Relaxed structures: Ta3Mn7FeAl

One point defect at a time was put into Ta3Mn7FeAl: Ta vacancy (next to 3 Al, 3 Fe, 9 Mn and 1 Ta); Al-on-Ta antisite (next to 3 Al, 3 Fe, 9 Mn and 1 Ta). The perfect cell has 36 atoms. Its lattice was held, and the atoms relaxed.

A neutral Ta vacancy (next to 3 Al, 3 Fe, 9 Mn and 1 Ta) in Ta3Mn7FeAl (P3m1), 36-atom cell, spin-polarized, relaxed in r2SCAN:
{"group": "P31m", "cell": {"a": 8.365, "c": 7.771}, "sites": [["Al", "3c", 0, 0.3311, 0.8807], ["Fe", "3c", 0, 0.6663, 0.9405], ["Mn", "3c", 0, 0.4986, 0.1906], ["Mn", "3c", 0, 0.6671, 0.4396], ["Mn", "3c", 0, 0.8357, 0.6878], ["Mn", "6d", 0.1648, 0.334, 0.1922], ["Mn", "6d", 0.1682, 0.6685, 0.6916], ["Ta", "1a", 0, 0, 0.3672], ["Ta", "2b", "1/3", "2/3", 0.3782], ["Ta", "2b", "1/3", "2/3", 0.9992], ["Ta", "3c", 0, 0.3344, 0.5098]]}

A neutral Ta vacancy (next to 3 Al, 3 Fe, 9 Mn and 1 Ta) in Ta3Mn7FeAl (P3m1), 36-atom cell, spin-polarized, relaxed in PBEsol:
{"group": "P31m", "cell": {"a": 8.111, "c": 7.82}, "sites": [["Al", "3c", 0, 0.6885, 0.1147], ["Fe", "3c", 0, 0.3432, 0.06], ["Mn", "3c", 0, 0.1594, 0.3108], ["Mn", "3c", 0, 0.3348, 0.5643], ["Mn", "3c", 0, 0.5078, 0.8102], ["Mn", "6d", 0.1593, 0.8277, 0.8107], ["Mn", "6d", 0.1708, 0.5039, 0.3063], ["Ta", "1a", 0, 0, 0.6421], ["Ta", "2b", "1/3", "2/3", 0.0028], ["Ta", "2b", "1/3", "2/3", 0.6252], ["Ta", "3c", 0, 0.6681, 0.4829]]}

A neutral Al-on-Ta antisite (next to 3 Al, 3 Fe, 9 Mn and 1 Ta) in Ta3Mn7FeAl (P3m1), 36-atom cell, spin-polarized, relaxed in r2SCAN:
{"group": "P31m", "cell": {"a": 8.365, "c": 7.771}, "sites": [["Al", "1a", 0, 0, 0.0034], ["Al", "3c", 0, 0.3332, 0.8795], ["Fe", "3c", 0, 0.6675, 0.9393], ["Mn", "3c", 0, 0.4965, 0.1899], ["Mn", "3c", 0, 0.6685, 0.4408], ["Mn", "3c", 0, 0.8357, 0.6938], ["Mn", "6d", 0.1628, 0.3292, 0.1896], ["Mn", "6d", 0.1687, 0.6668, 0.6914], ["Ta", "1a", 0, 0, 0.3718], ["Ta", "2b", "1/3", "2/3", 0.3754], ["Ta", "2b", "1/3", "2/3", 0.9998], ["Ta", "3c", 0, 0.3336, 0.5098]]}

A neutral Al-on-Ta antisite (next to 3 Al, 3 Fe, 9 Mn and 1 Ta) in Ta3Mn7FeAl (P3m1), 36-atom cell, spin-polarized, relaxed in PBEsol:
{"group": "P31m", "cell": {"a": 8.111, "c": 7.82}, "sites": [["Al", "1a", 0, 0, 0.9956], ["Al", "3c", 0, 0.6706, 0.1198], ["Fe", "3c", 0, 0.332, 0.0613], ["Mn", "3c", 0, 0.1605, 0.3064], ["Mn", "3c", 0, 0.3329, 0.564], ["Mn", "3c", 0, 0.5055, 0.8103], ["Mn", "6d", 0.1582, 0.8264, 0.8108], ["Mn", "6d", 0.1717, 0.5042, 0.3077], ["Ta", "1a", 0, 0, 0.6306], ["Ta", "2b", "1/3", "2/3", 0.0022], ["Ta", "2b", "1/3", "2/3", 0.6265], ["Ta", "3c", 0, 0.6668, 0.4832]]}
